Relaxed structures: amorphous SiO2/HfO2 with an oxide layer of 75% Dy and 25% In

Each slab has the added oxide between SiO2 below and HfO2 above. Learned potentials melted, quenched and relaxed it. DFT then relaxed only its middle, for up to 12 steps.

A slab (Dy6Hf24In2O108Si24), relaxed in r2SCAN:
164
Lattice="10.5 0 0 0 10.5 0 0 0 29" pbc="T T F"
O 2.688 8.373 5.13
O 8.114 7.74 5.227
O 5.634 8.903 5.17
O 8.917 5.226 5.462
O 0.233 7.231 5.451
O 9.83 2.774 5.674
O 2.514 5.866 5.8
Si 4.132 8.754 5.832
O 7.098 3.295 5.878
Si 9.237 6.753 5.89
O 1.936 1.716 5.95
Si 1.753 7.309 5.977
Si 7.04 8.724 5.974
O 4.581 2.198 6.139
O 4.945 4.82 6.12
Si 8.638 3.799 6.175
O 7.721 10.191 6.193
O 3.812 10.216 6.44
O 10.269 0.332 6.546
Si 0.407 1.832 6.502
Si 5.612 3.394 6.544
Si 3.354 1.25 6.651
Si 3.883 5.871 6.695
O 4.424 7.41 6.72
Si 8.854 0.055 7.306
O 9.16 6.843 7.513
O 6.888 8.104 7.495
O 1.863 7.658 7.597
O 8.757 3.938 7.802
O 0.353 2.418 8.04
O 5.71 3.415 8.148
O 3.043 1.366 8.22
O 8.46 1.379 8.155
O 3.432 5.638 8.25
Si 8.254 7.881 8.367
O 9.001 9.326 8.35
Si 9.342 2.672 8.633
Si 2.546 6.866 8.875
O 7.006 5.369 9.435
Si 5.983 4.111 9.56
Si 3.451 1.399 9.79
O 3.834 7.46 9.751
O 8.049 7.633 9.924
O 1.484 6.633 10.108
O 9.133 2.752 10.233
O 4.697 4.796 10.258
O 6.516 2.92 10.45
O 4.562 0.565 10.485
O 2.546 2.451 10.514
Si 7.332 6.41 10.642
Si 4.47 6.322 10.758
Si 7.84 2.351 11.208
O 5.901 6.854 11.341
O 7.563 0.859 11.624
O 8.326 5.751 11.694
Si 1.845 6.685 11.721
O 3.372 6.141 11.928
O 2.285 0.241 12.46
O 7.903 3.276 12.545
O 0.835 5.733 12.549
O 1.819 8.101 12.507
Dy 5.793 0.12 12.572
In 2.396 2.252 12.561
Si 7.966 4.825 12.973
O 4.258 9.013 13.047
O 4.365 2.539 13.101
Si 2.68 9.391 13.179
O 0.714 3.11 13.288
O 7.079 8.83 13.381
Si 0.339 4.613 13.638
O 6.775 5.412 13.829
O 9.246 4.803 13.989
O 9.87 8.119 14.011
Dy 5.383 7.251 14.121
Si 8.449 8.789 14.335
Si 4.53 2.597 14.721
O 2.19 9.348 14.743
O 3.495 6.44 14.827
Dy 1.3 7.237 14.82
O 8.576 10.356 14.841
O 5.201 1.064 14.898
O 0.948 5.046 15.059
O 3.099 2.937 15.447
O 5.575 3.572 15.473
O 7.949 7.85 15.637
O 5.256 8.862 15.938
O 0.719 1.066 16.127
Dy 7.546 4.554 16.055
O 6 6.165 16.229
Dy 0.916 3.278 16.367
Dy 4.027 5.052 16.442
Hf 9.266 0.604 16.514
O 9.114 2.725 16.62
Hf 5.337 0.19 16.656
Hf 1.626 9.841 16.73
O 1.783 7.78 16.903
Hf 6.62 7.88 17.005
O 10.162 9.442 17.189
O 7.22 10.104 17.301
O 3.516 10.424 17.333
O 2.018 4.912 17.632
O 9.123 5.265 17.619
O 7.01 3.507 18.025
O 4.137 6.658 18.131
O 4.118 3.461 18.382
O 9.073 0.876 18.637
O 0.498 3.03 18.624
Hf 2.093 6.78 18.625
O 5.41 1.001 18.711
O 7.037 6.952 18.738
Hf 8.925 3.111 18.761
O 1.64 10.143 18.817
Hf 8.937 6.463 19.179
O 0.253 7.401 19.219
Hf 2.351 3.488 19.306
O 5.565 9.055 19.264
Hf 7.164 10.489 19.328
In 10.276 9.599 19.419
Hf 3.645 10.291 19.406
Hf 5.743 3.253 19.541
Hf 5.156 6.991 19.753
O 8.362 8.827 19.923
O 3.129 8.312 19.962
O 2.964 1.624 20.051
O 7.465 1.888 20.07
O 8.511 4.78 20.053
O 5.678 5.104 20.071
O 2.58 5.269 20.091
O 4.278 3.342 21.652
O 9.53 3.335 21.655
O 4.285 6.835 21.652
O 9.533 6.837 21.652
O 4.283 10.333 21.655
O 9.533 10.334 21.654
O 1.754 3.335 21.85
O 7.004 3.336 21.849
O 1.759 6.838 21.844
O 1.757 10.336 21.85
O 7.007 10.335 21.846
O 7.008 6.837 21.852
Hf 2.869 1.586 22.139
Hf 8.121 1.586 22.138
Hf 2.872 5.087 22.136
Hf 8.12 5.086 22.138
Hf 2.876 8.587 22.138
Hf 8.125 8.586 22.139
Hf 0.284 3.335 23.238
Hf 5.533 3.336 23.236
Hf 0.29 6.836 23.234
Hf 5.538 6.836 23.238
Hf 0.288 10.334 23.238
Hf 5.54 10.334 23.236
O 4.244 1.592 23.607
O 9.492 1.587 23.611
O 4.241 5.089 23.613
O 9.493 5.089 23.609
O 4.249 8.585 23.612
O 9.499 8.587 23.612
O 1.433 1.585 23.665
O 6.683 1.584 23.661
O 1.434 5.086 23.66
O 6.683 5.085 23.663
O 1.44 8.584 23.661
O 6.69 8.587 23.664

A slab (Dy6Hf24In2O108Si24), relaxed in r2SCAN:
164
Lattice="10.5 0 0 0 10.5 0 0 0 29" pbc="T T F"
O 8.064 9.692 5.037
O 6.904 7.275 5.278
O 8.141 2.042 5.478
O 1.685 6.778 5.548
O 1.143 9.414 5.542
O 9.667 7.594 5.553
O 4.306 6.373 5.675
Si 8.178 8.204 5.742
O 1.596 1.596 5.856
O 2.412 4.269 5.916
Si 8.206 0.493 6.032
Si 0.683 7.931 6.076
O 10.346 3.455 6.231
Si 2.838 5.842 6.202
Si 5.647 7.048 6.331
Si 0.858 0.258 6.424
O 9.749 0.4 6.546
Si 1.409 3.101 6.489
Si 8.802 3.103 6.555
O 8.108 4.556 6.73
O 6.993 0.261 7.127
O 5.395 8.51 7.06
O 7.948 8.412 7.363
O 6.148 6.028 7.479
O 0.767 7.976 7.706
O 2.857 6.079 7.796
Si 6.639 9.309 7.795
O 1.36 10.481 7.947
O 8.52 2.298 7.951
Si 7.375 5.182 8.047
O 1.627 2.932 8.076
Si 0.899 9.18 8.797
O 6.852 3.969 8.981
Si 2.731 5.342 9.246
O 8.076 6.195 9.165
O 6.406 9.675 9.334
Si 8.119 2.94 9.406
Si 0.723 3.487 9.393
O 3.538 3.873 9.422
O 1.146 5.034 9.44
O 2.497 9.058 9.409
O 9.643 3.545 9.664
O 0.06 9.089 10.174
O 3.576 0.983 10.312
Si 3.116 2.6 10.407
O 3.037 6.407 10.381
O 1.493 2.571 10.495
Si 3.218 9.882 10.575
O 7.682 2.177 10.715
Si 7.453 6.42 10.661
O 6.051 5.667 10.876
Si 6.29 9.387 10.921
O 7.098 7.983 11.1
O 4.613 9.003 11.057
In 4.555 6.781 11.533
Si 0.671 9.027 11.726
O 3.712 3.171 11.79
O 8.496 5.857 11.763
O 2.2 9.637 11.829
O 6.586 10.459 12.035
O 0.618 7.514 12.315
O 10.305 10.089 12.565
Dy 7.23 1.919 12.765
O 1.013 4.843 12.929
O 0.918 2.086 13.047
Si 4.07 3.935 13.131
O 4.077 5.597 13.232
Si 8.275 5.484 13.324
O 8.366 3.864 13.532
Si 0.621 6.352 13.476
O 5.434 3.249 13.637
Si 0.141 0.762 13.655
Si 1.263 3.476 13.818
O 9.115 1.234 14.058
O 9.584 6.215 14.083
O 2.893 3.523 14.231
O 7.066 6.092 14.168
O 1.58 6.77 14.685
O 1.045 0.191 14.849
O 0.373 3.497 15.144
In 3.484 6.426 15.214
O 7.05 1.981 15.392
Hf 8.921 3.049 15.378
Dy 5.128 2.953 15.805
Dy 7.988 6.881 16.001
O 3.693 8.338 15.98
O 6.705 8.582 16.152
Dy 2.513 10.136 16.235
Dy 7.885 10.407 16.225
O 4.468 5.061 16.39
O 9.447 8.567 16.392
O 4.109 1.15 16.504
O 9.346 1.622 16.706
O 8.799 4.579 16.688
Dy 5.139 8.419 17.675
O 0.955 10.263 18.043
O 6.006 3.106 18.072
O 6.23 6.443 18.058
O 0.783 6.589 18.116
O 6.263 10.492 18.063
O 3.517 3.192 18.21
O 8.795 6.738 18.172
O 0.531 3.187 18.311
Hf 9.965 4.989 18.301
Hf 9.975 8.392 18.274
O 8.849 10.151 18.308
Hf 10.061 1.337 18.462
Hf 4.635 1.355 18.506
Hf 4.634 5.048 18.463
O 3.604 9.937 18.502
O 3.639 6.877 18.58
O 8.473 4.727 19.635
O 8.491 1.684 19.676
Hf 2.103 3.205 19.69
Hf 7.152 3.183 19.744
Hf 2.033 6.551 19.709
Hf 7.38 6.697 19.693
Hf 7.372 10.139 19.737
Hf 2.092 10.272 19.762
O 8.613 8.398 19.944
O 3.233 1.465 19.996
O 3.211 4.881 19.996
O 1.076 8.438 20.076
O 6.072 8.448 20.064
O 0.759 1.348 20.199
O 5.963 1.412 20.217
O 5.95 4.932 20.183
O 0.702 4.961 20.167
O 1.904 3.177 21.842
O 1.909 6.672 21.842
O 7.16 6.667 21.847
O 1.904 10.17 21.842
O 7.154 10.176 21.849
O 7.16 3.174 21.851
O 4.63 3.173 22.036
O 9.88 3.177 22.047
O 4.633 6.673 22.044
O 9.881 6.676 22.039
O 4.628 10.176 22.044
O 9.874 10.173 22.034
Hf 0.49 1.423 22.322
Hf 5.745 1.425 22.334
Hf 0.495 4.927 22.328
Hf 5.747 4.922 22.33
Hf 0.494 8.427 22.324
Hf 5.743 8.424 22.33
Hf 3.157 3.172 23.426
Hf 8.408 3.174 23.437
Hf 3.157 6.672 23.43
Hf 8.41 6.673 23.432
Hf 3.154 10.173 23.429
Hf 8.408 10.172 23.431
O 1.858 1.423 23.795
O 7.111 1.427 23.81
O 1.859 4.928 23.805
O 4.301 4.919 23.849
O 7.111 4.923 23.808
O 1.861 8.425 23.799
O 7.114 8.423 23.801
O 4.299 1.427 23.855
O 9.553 1.419 23.85
O 9.555 4.928 23.855
O 4.302 8.422 23.855
O 9.555 8.426 23.852

A slab (Dy6Hf24In2O108Si24), relaxed in r2SCAN:
164
Lattice="10.5 0 0 0 10.5 0 0 0 29" pbc="T T F"
O 3.106 8.949 5.117
O 0.48 10.253 5.146
O 5.95 8.423 5.269
O 4.925 0.256 5.598
O 8.492 9.428 5.705
O 8.967 1.576 5.847
Si 4.584 9.181 5.795
Si 1.683 9.349 5.84
O 7.892 6.78 5.943
Si 9.61 0.079 6.025
Si 7.364 8.308 6.113
O 0.907 7.991 6.234
O 6.48 2.259 6.361
O 8.209 4.13 6.537
O 10.202 5.732 6.656
Si 5.309 1.259 6.802
Si 8.014 2.541 6.769
Si 8.597 5.654 6.887
O 3.987 2.076 7.17
O 2.145 10.183 7.152
Si 0.682 6.831 7.312
O 4.511 8.769 7.389
O 10.131 0.107 7.582
O 2.105 6.207 7.684
O 7.072 8.589 7.696
Si 1.116 0.447 8.145
O 5.833 0.377 8.065
O 1.533 2.036 8.13
O 8.243 2.182 8.341
Si 5.747 9.278 8.335
Si 3.064 2.583 8.369
O 3.358 4.165 8.436
O 8.265 6.064 8.437
O 0.012 7.313 8.717
Si 2.675 5.5 9.004
Si 9.145 6.931 9.489
O 1.302 10.315 9.604
O 3.617 1.9 9.747
O 1.315 4.828 9.816
Si 8.369 2.147 9.935
O 6.11 9.267 9.916
O 3.582 6.129 10.123
O 8.476 8.222 10.201
O 8.289 0.536 10.297
O 9.736 3.038 10.263
Si 10.482 4.472 10.639
O 9.505 5.791 10.572
Si 7.588 9.574 10.612
O 7.17 2.929 10.746
O 2.916 8.408 10.718
Si 1.924 9.682 10.95
Si 3.842 1.566 11.315
Si 3.668 7.134 11.425
O 2.885 0.274 11.723
O 5.228 7.191 11.744
O 5.32 1.287 11.871
O 0.667 9.341 11.917
O 3.214 2.838 12.202
O 7.371 9.442 12.204
Si 6.97 3.541 12.26
O 0.078 4.442 12.285
O 7.809 4.917 12.395
O 5.483 4.008 12.749
O 2.84 6.719 12.775
Dy 6.983 7.329 12.885
Si 9.323 5.159 13.067
O 7.672 2.473 13.297
Si 4.112 3.378 13.428
O 9.293 6.723 13.382
Dy 5.958 0.098 13.556
In 1.075 9.612 13.862
O 5.82 8.516 14.183
O 3.053 4.217 14.381
O 4.641 2.228 14.46
O 9.235 4.317 14.466
Si 8.483 2.884 14.71
O 1.961 0.739 14.818
Hf 2.539 6.42 14.757
O 9.778 9.244 14.8
O 9.737 1.927 15.132
O 2.282 8.46 15.182
O 7.227 0.735 15.317
Dy 1.706 2.798 15.513
O 0.822 5.816 15.576
O 7.403 6.492 15.601
Dy 9.463 7.172 15.572
O 7.322 3.226 15.799
O 4.664 10.486 15.841
O 4.045 6.336 16.019
Hf 9.093 0.136 16.062
Hf 5.691 1.949 16.151
Dy 5.807 7.841 16.188
Hf 2.824 10.232 16.38
O 8.051 9.106 16.98
O 0.458 10.345 17.042
O 2.616 1.542 17.3
O 5.23 3.638 17.29
Dy 7.424 4.864 17.33
O 2.103 3.938 17.414
O 9.373 3.826 17.709
O 9.388 6.441 17.726
O 8.75 1.048 17.909
Hf 3.897 5.253 17.882
O 5.748 6.216 17.94
O 5.806 1.173 17.995
O 2.14 6.343 17.986
Hf 0.481 5.046 18.152
O 5.518 8.915 18.214
O 2.394 9.505 18.411
Hf 7.149 10.22 18.476
Si 0.85 10.125 18.594
Hf 2.338 2.438 19.216
O 7.307 3.544 19.236
Hf 9.04 2.531 19.265
O 0.107 8.87 19.29
O 3.868 3.816 19.45
Hf 5.539 2.54 19.457
O 0.547 3.478 19.518
Hf 5.88 7.455 19.511
Hf 9.136 7.458 19.471
In 2.142 7.691 19.49
O 0.746 0.896 19.614
O 4.01 6.583 19.819
O 7.594 8.775 19.76
O 3.912 1.268 19.946
O 7.52 6.25 19.91
O 0.335 6.252 19.912
O 7.397 1.099 20.003
O 2.204 2.275 21.559
O 5.705 2.275 21.563
O 9.205 2.276 21.562
O 2.206 7.527 21.568
O 5.705 7.523 21.566
O 9.208 7.527 21.565
O 2.208 5 21.758
O 5.707 4.996 21.759
O 9.208 5 21.762
O 2.208 10.248 21.761
O 5.708 10.246 21.757
O 9.206 10.248 21.759
Hf 0.456 0.863 22.044
Hf 3.959 0.861 22.043
Hf 7.458 0.863 22.046
Hf 0.458 6.115 22.05
Hf 3.958 6.114 22.048
Hf 7.458 6.112 22.047
Hf 2.207 3.525 23.145
Hf 5.707 3.524 23.149
Hf 9.207 3.525 23.148
Hf 5.707 8.775 23.149
Hf 9.206 8.776 23.15
Hf 2.206 8.777 23.153
O 0.457 2.23 23.515
O 3.957 2.229 23.513
O 7.458 2.229 23.52
O 0.456 7.481 23.524
O 3.958 7.48 23.521
O 7.457 7.48 23.519
O 0.46 4.67 23.572
O 3.957 4.671 23.573
O 7.456 4.67 23.574
O 0.456 9.924 23.572
O 3.958 9.922 23.573
O 7.455 9.921 23.573

A slab (Dy6Hf24In2O108Si24), relaxed in r2SCAN:
164
Lattice="10.5 0 0 0 10.5 0 0 0 29" pbc="T T F"
O 5.563 3.87 5.153
O 8.309 4.967 5.167
O 2.836 3.386 5.387
O 0.028 6.51 5.426
O 0.514 9.245 5.542
O 0.252 3.848 5.65
O 1.137 1.319 5.845
Si 7.028 4.199 5.855
Si 9.777 5.136 5.889
O 6.629 0.207 6.047
Si 4.324 3.213 6.029
O 9.182 0.542 6.066
O 7.637 2.713 6.063
Si 1.472 2.885 6.123
O 4.456 1.588 6.158
O 4.326 9.26 6.206
Si 0.607 7.782 6.257
Si 0.201 0.11 6.378
Si 5.103 0.162 6.599
Si 7.81 1.194 6.563
O 2.194 7.564 6.575
O 6.644 5.121 7.15
Si 3.623 8.075 7.145
O 4.559 6.758 7.359
O 4.365 4.037 7.452
O 9.522 5.233 7.476
O 10.154 7.907 7.58
O 1.792 2.909 7.715
Si 5.218 5.362 7.918
O 0.399 10.289 7.999
O 5.194 0.178 8.207
O 7.838 1.337 8.165
O 3.38 8.829 8.571
O 10.112 2.01 8.834
Si 10.381 8.952 8.812
Si 9.602 4.907 9.041
Si 0.982 2.797 9.162
Si 4.117 10.108 9.237
Si 8.573 2.213 9.269
O 8.412 3.823 9.402
O 0.568 4.336 9.42
O 5.395 5.504 9.497
O 3.192 0.893 9.638
O 9.062 9.529 9.604
O 9.529 6.23 9.93
O 0.732 8.258 9.975
O 8.115 1.396 10.595
O 1.309 2.238 10.683
O 4.578 9.909 10.835
Si 0.032 7.087 10.891
Si 8.777 10.445 10.912
Si 5.599 5.94 11.051
O 6.641 7.225 11.097
Si 3.442 0.613 11.256
O 1.298 6.328 11.507
O 4.087 6.171 11.645
O 2.066 0.022 11.815
O 10.057 0.358 11.795
O 6.4 4.733 11.776
O 7.654 9.597 11.774
Si 0.941 1.195 11.941
O 9.384 7.675 11.886
Si 7.771 7.914 12.085
O 4.143 1.597 12.298
Si 2.649 6.364 12.454
Dy 5.943 0.251 12.892
O 6.859 2.329 13.028
O 2.684 7.812 13.14
Si 6.452 3.895 13.169
O 1.127 1.981 13.325
O 2.367 5.21 13.547
O 7.365 7.693 13.578
O 4.985 4.086 13.831
Dy 3.064 3.106 13.935
O 4.179 9.669 14.246
O 7.505 4.469 14.299
Si 2.822 8.756 14.469
O 1.484 9.641 14.635
O 6.738 0.33 14.803
In 8.141 6.442 15.039
Dy 7.882 2.162 15.152
In 1.089 0.925 15.444
O 10.068 6.49 15.406
O 3.091 1.631 15.629
Dy 1.504 5.78 15.69
O 9.98 2.161 15.818
O 2.868 7.692 15.752
Dy 5.225 4.879 15.938
Dy 4.92 0.38 15.977
O 3.09 4.17 15.981
O 6.403 6.757 16.046
O 6.102 2.764 16.118
O 1.264 1.439 17.599
O 8.069 1.365 17.593
O 1.042 4.001 17.619
O 4.71 9.31 17.572
O 8.212 3.873 17.718
O 8.337 6.611 17.747
O 1.238 6.662 17.699
O 4.592 6.679 17.746
O 8.221 9.07 17.683
Hf 2.929 2.755 17.751
O 1.169 9.179 17.756
O 4.679 1.5 17.852
Hf 9.906 2.57 17.915
O 4.823 4.01 17.918
Hf 6.524 7.703 17.899
Hf 2.939 7.89 17.982
Hf 9.964 7.831 18.108
Hf 6.473 2.61 18.183
Hf 1.227 0.053 19.241
Hf 8.152 10.432 19.192
Hf 4.663 0.017 19.313
O 9.926 1.092 19.328
Hf 1.19 5.217 19.28
Hf 8.259 5.208 19.269
O 2.908 1.15 19.446
Hf 4.637 5.367 19.36
O 6.475 6.344 19.404
O 2.882 6.438 19.533
O 6.457 1.082 19.559
O 2.888 3.861 19.584
O 10.007 6.393 19.557
O 6.418 9.049 19.64
O 9.959 3.826 19.692
O 3.008 9.103 19.662
O 9.906 9.075 19.709
O 6.547 3.863 19.788
O 1.204 4.969 21.388
O 4.703 4.968 21.388
O 8.206 4.974 21.395
O 1.195 10.219 21.375
O 4.7 10.217 21.374
O 8.199 10.221 21.375
O 1.199 2.443 21.58
O 4.702 2.442 21.577
O 8.202 2.446 21.583
O 1.204 7.69 21.572
O 4.702 7.687 21.573
O 8.203 7.692 21.581
Hf 2.952 3.557 21.869
Hf 6.452 3.56 21.874
Hf 9.952 3.56 21.876
Hf 2.953 8.806 21.855
Hf 6.451 8.805 21.859
Hf 9.954 8.808 21.857
Hf 1.199 0.967 22.963
Hf 4.7 0.967 22.962
Hf 8.199 0.968 22.964
Hf 1.205 6.223 22.97
Hf 4.703 6.221 22.971
Hf 8.205 6.224 22.977
O 2.955 4.926 23.343
O 6.453 4.926 23.349
O 2.95 10.175 23.326
O 6.449 10.173 23.331
O 9.947 10.173 23.332
O 2.95 2.115 23.392
O 6.449 2.115 23.396
O 9.95 2.114 23.398
O 9.96 4.927 23.352
O 2.953 7.371 23.391
O 6.451 7.369 23.392
O 9.957 7.37 23.39

A slab (Dy6Hf24In2O108Si24), relaxed in r2SCAN:
164
Lattice="10.5 0 0 0 10.5 0 0 0 29" pbc="T T F"
O 8.124 0.929 5.178
O 7.974 6.078 5.322
O 0.269 1.223 5.45
O 9.106 3.44 5.378
O 7.489 8.835 5.395
O 5.513 0.102 5.491
Si 9.298 1.867 5.816
Si 7.098 10.354 5.839
O 2.879 0.58 5.99
O 4.642 2.486 6.082
Si 8.251 4.642 6.1
O 5.643 7.14 6.115
Si 7.268 7.373 6.075
O 6.774 4.021 6.3
O 4.247 4.987 6.337
O 1.047 9.253 6.254
Si 1.318 0.357 6.37
Si 4.408 0.924 6.374
O 2.831 7.26 6.434
Si 5.257 3.793 6.769
Si 4.265 6.544 6.757
Si 1.547 7.996 7.16
O 9.171 1.807 7.436
O 0.276 7.023 7.443
O 7.22 0.104 7.451
O 9.016 5.047 7.489
O 8.074 7.434 7.508
O 1.049 0.831 7.907
O 4.71 0.629 7.964
Si 9.333 6.546 8.063
O 5.75 8.758 8.268
O 5.366 3.629 8.381
O 4.401 6.579 8.379
Si 6.03 10.327 8.505
Si 10.263 1.562 8.588
O 2.059 8.61 8.568
O 2.837 3.448 8.941
O 0.232 2.908 9.305
Si 5.194 7.641 9.267
Si 4.306 3.79 9.611
O 9.598 0.565 9.66
O 9.397 6.574 9.669
Si 1.634 3.206 10.021
O 6.375 6.809 9.962
O 6.348 0.079 10.055
Si 2.587 8.586 10.111
O 4.192 8.406 10.257
O 3.941 5.237 10.51
O 1.374 4.643 10.713
O 2.037 7.203 10.785
O 10.161 8.788 10.838
O 4.862 3.008 10.869
O 2.259 9.936 10.912
O 2.063 2.074 11.091
Si 9.598 7.31 11.1
Si 9.692 10.325 11.079
Si 2.495 5.708 11.156
Si 6.897 6.404 11.409
O 7.456 4.878 11.573
Si 6.672 10.448 11.648
O 8.081 7.464 11.793
O 8.287 10.32 11.819
Si 1.844 0.671 11.902
O 0.226 0.549 12.066
O 10.328 6.423 12.198
O 6.339 1.397 12.306
Dy 5.321 4.219 12.532
O 6.058 9.28 12.524
O 5.781 6.466 12.584
O 2.707 5.466 12.761
In 9.097 4.932 12.982
O 2.489 0.621 13.362
Si 6.399 1.842 13.84
O 7.192 3.298 13.832
O 0.353 4.238 13.79
Si 1.618 5.189 14.017
Dy 6.814 7.896 13.98
O 4.878 2.414 14.164
O 8.059 5.92 14.511
O 7.083 0.663 14.725
O 1.408 6.673 14.706
O 10.458 0.104 15.141
O 2.698 4.574 15.068
O 5.33 5.169 15.149
Dy 2.053 0.487 15.418
O 5.304 8.109 15.49
In 0.224 8.182 15.49
Hf 7.208 4.418 15.661
Dy 3.634 6.709 15.714
Hf 8.695 0.643 15.869
Hf 4.315 3.455 15.853
O 8.626 2.625 16.047
O 8.785 8.733 15.989
O 2.19 8.81 16.039
O 2.946 2.192 16.634
O 6.031 3.088 16.622
Dy 5.602 8.998 17.43
O 7.804 5.131 17.482
O 3.593 4.738 17.558
O 0.319 7.502 17.644
O 7.652 10.446 17.583
O 0.454 2.097 17.716
O 3.697 10.173 17.75
O 0.534 4.759 17.795
O 3.97 7.44 17.849
Dy 9.264 3.487 17.947
O 0.335 9.957 17.898
Hf 2.012 3.382 18.041
Hf 2.12 8.742 18.157
Hf 9.049 8.665 18.167
O 7.141 7.754 18.313
O 5.604 1.941 19.208
Hf 3.769 5.896 19.238
Hf 0.34 0.846 19.325
Hf 7.506 6.015 19.279
Hf 0.387 6.1 19.3
Hf 3.974 0.823 19.383
Hf 7.253 0.862 19.411
O 8.972 1.91 19.401
O 2.278 1.98 19.467
O 2.102 7.203 19.509
O 9.219 7.227 19.577
O 5.636 5.272 19.701
O 2.173 4.661 19.788
O 9.138 4.748 19.813
O 5.64 9.922 19.751
O 9.076 9.927 19.803
O 2.105 9.959 19.815
O 3.879 0.633 21.45
O 0.38 0.626 21.453
O 7.38 0.633 21.452
O 0.383 5.876 21.457
O 3.88 5.885 21.454
O 7.379 5.886 21.457
O 0.382 3.35 21.647
O 7.384 3.36 21.645
O 0.38 8.6 21.638
O 3.881 3.358 21.65
O 3.881 8.607 21.652
O 7.379 8.607 21.65
Hf 2.13 4.472 21.939
Hf 5.632 4.476 21.935
Hf 9.134 4.474 21.938
Hf 2.129 9.72 21.931
Hf 5.63 9.724 21.937
Hf 9.131 9.723 21.932
Hf 0.38 1.883 23.038
Hf 3.879 1.885 23.035
Hf 7.381 1.889 23.034
Hf 0.38 7.138 23.036
Hf 3.88 7.136 23.041
Hf 7.38 7.139 23.041
O 2.129 0.591 23.403
O 5.627 0.595 23.406
O 9.129 0.593 23.405
O 2.133 5.843 23.411
O 5.628 5.845 23.409
O 9.131 5.845 23.41
O 2.128 3.032 23.468
O 5.633 3.036 23.46
O 9.131 3.035 23.465
O 2.125 8.285 23.462
O 5.631 8.287 23.469
O 9.134 8.287 23.461

A slab (Dy6Hf24In2O108Si24), relaxed in r2SCAN:
164
Lattice="10.5 0 0 0 10.5 0 0 0 29" pbc="T T F"
O 7.371 4.934 5.204
O 4.651 5.591 5.176
O 9.384 2.866 5.446
O 2.756 3.813 5.412
O 6.246 7.569 5.39
O 1.428 1.684 5.451
O 9.777 0.232 5.715
Si 6.162 5.963 5.693
O 4.251 1.66 5.878
Si 10.389 1.69 6.019
Si 8.045 3.649 6.032
Si 3.29 5.213 5.994
O 2.093 6.323 6.007
O 6.211 10.37 6.016
Si 2.782 2.344 6.1
O 6.855 2.518 6.055
O 8.3 8.687 6.164
Si 6.706 8.83 6.336
O 0.492 8.458 6.354
Si 5.757 1.38 6.491
Si 9.676 9.382 6.599
Si 1.117 7.121 7.045
O 6.214 5.723 7.298
O 8.59 4.231 7.472
O 3.717 4.89 7.525
O 10.267 6.33 7.531
O 10.495 1.789 7.651
O 2.528 2.356 7.718
O 6.161 8.542 7.833
O 5.701 1.542 8.104
O 9.468 9.701 8.17
O 0.676 4.146 8.336
Si 9.78 4.975 8.297
Si 5.046 5.304 8.33
O 2.06 7.514 8.316
Si 1.121 2.605 8.492
Si 5.22 8.257 9.114
O 3.807 9.092 9.135
O 5.427 4.022 9.219
O 4.828 6.66 9.215
Si 5.603 2.422 9.461
Si 2.345 8.458 9.574
Si 9.809 9.414 9.72
O 9.413 5.281 9.827
O 0.944 9.266 9.81
O 1.177 2.087 10.008
O 4.314 1.83 10.216
O 8.86 8.181 10.211
O 6.899 2.329 10.433
O 6.152 8.729 10.355
O 9.397 0.118 10.726
O 2.645 7.768 11.038
Si 7.445 7.963 11.042
O 7.059 6.428 11.231
Si 9.758 4.89 11.357
O 0.79 4.166 11.471
Si 1.192 2.558 11.566
O 3.264 10.294 11.577
Si 3.879 1.294 11.668
O 8.758 3.703 11.756
Si 7.449 2.76 11.904
O 2.692 2.334 12.145
Si 9.415 0.581 12.275
Si 3.048 8.82 12.257
O 0.192 1.601 12.409
O 9.938 6.127 12.366
O 7.593 8.675 12.507
O 8.015 1.366 12.6
O 5.113 1.254 12.687
O 6.422 3.594 12.835
Dy 5.827 5.735 12.873
O 4.408 8.297 12.958
O 1.751 8.938 13.189
Dy 1.764 5.528 13.301
O 9.703 9.953 13.414
Dy 5.855 9.749 13.582
O 3.882 5.262 13.716
Dy 9.131 7.56 13.834
O 1.06 3.737 14.053
O 7.258 6.533 14.315
Dy 5.276 2.614 14.633
Hf 0.919 10.074 14.626
O 0.658 6.75 14.743
O 4.665 0.466 15.039
O 1.465 1.414 15.205
Si 0.738 2.932 15.382
O 6.514 8.801 15.554
O 9.667 2.787 15.749
O 2.489 9.387 15.73
O 6.979 1.789 15.751
O 6.501 4.538 15.936
O 10.315 9.155 16.027
Hf 6.447 6.702 16.184
O 3.89 2.622 16.358
In 1.521 7.562 16.367
Hf 3.317 0.668 16.481
O 1.398 3.732 16.641
Hf 7.951 3.376 16.651
In 6.776 10.466 16.758
O 7.891 6.89 17.328
O 4.901 6.185 17.499
Dy 3.489 4.364 17.57
O 4.873 0.146 17.717
O 8.576 0.221 17.834
O 1.565 0.584 17.799
O 9.16 4.801 17.808
O 1.861 5.942 17.812
Hf 10.337 9.66 18.111
O 1.467 8.432 18.246
O 7.49 2.708 18.438
Hf 0.471 4.273 18.412
O 6.162 8.393 18.918
O 2.309 3.298 19.052
Hf 8.665 6.429 19.138
O 9.488 8.185 19.069
O 10.258 2.641 19.285
Hf 8.496 1.442 19.496
Hf 5.208 6.764 19.456
Hf 1.631 1.515 19.552
Hf 2.014 7.073 19.598
Hf 5.038 9.912 19.558
O 3.704 8.221 19.733
O 10.392 0.236 19.933
O 3.458 5.642 19.912
O 0.093 5.715 19.883
O 6.831 0.333 20.043
O 3.307 0.418 20.047
O 6.915 5.758 19.958
O 1.647 1.607 21.659
O 5.142 1.605 21.653
O 8.651 1.608 21.651
O 1.648 6.855 21.656
O 5.145 6.856 21.656
O 8.649 6.859 21.653
O 1.646 4.333 21.849
O 5.143 4.335 21.845
O 8.645 4.336 21.846
O 1.648 9.582 21.847
O 8.648 9.588 21.847
O 5.144 9.584 21.851
Hf 3.395 0.203 22.145
Hf 6.896 0.202 22.138
Hf 10.399 0.204 22.14
Hf 3.394 5.454 22.14
Hf 6.894 5.453 22.139
Hf 10.395 5.453 22.139
Hf 1.645 2.869 23.241
Hf 5.144 2.868 23.234
Hf 8.645 2.867 23.234
Hf 1.646 8.118 23.239
Hf 5.145 8.117 23.239
Hf 8.647 8.12 23.235
O 3.397 1.579 23.613
O 6.896 1.578 23.604
O 10.396 1.579 23.611
O 3.395 6.828 23.611
O 6.897 6.829 23.608
O 10.396 6.83 23.607
O 3.395 4.021 23.667
O 6.892 4.018 23.66
O 10.393 4.019 23.665
O 3.394 9.27 23.671
O 6.896 9.269 23.664
O 10.396 9.271 23.665
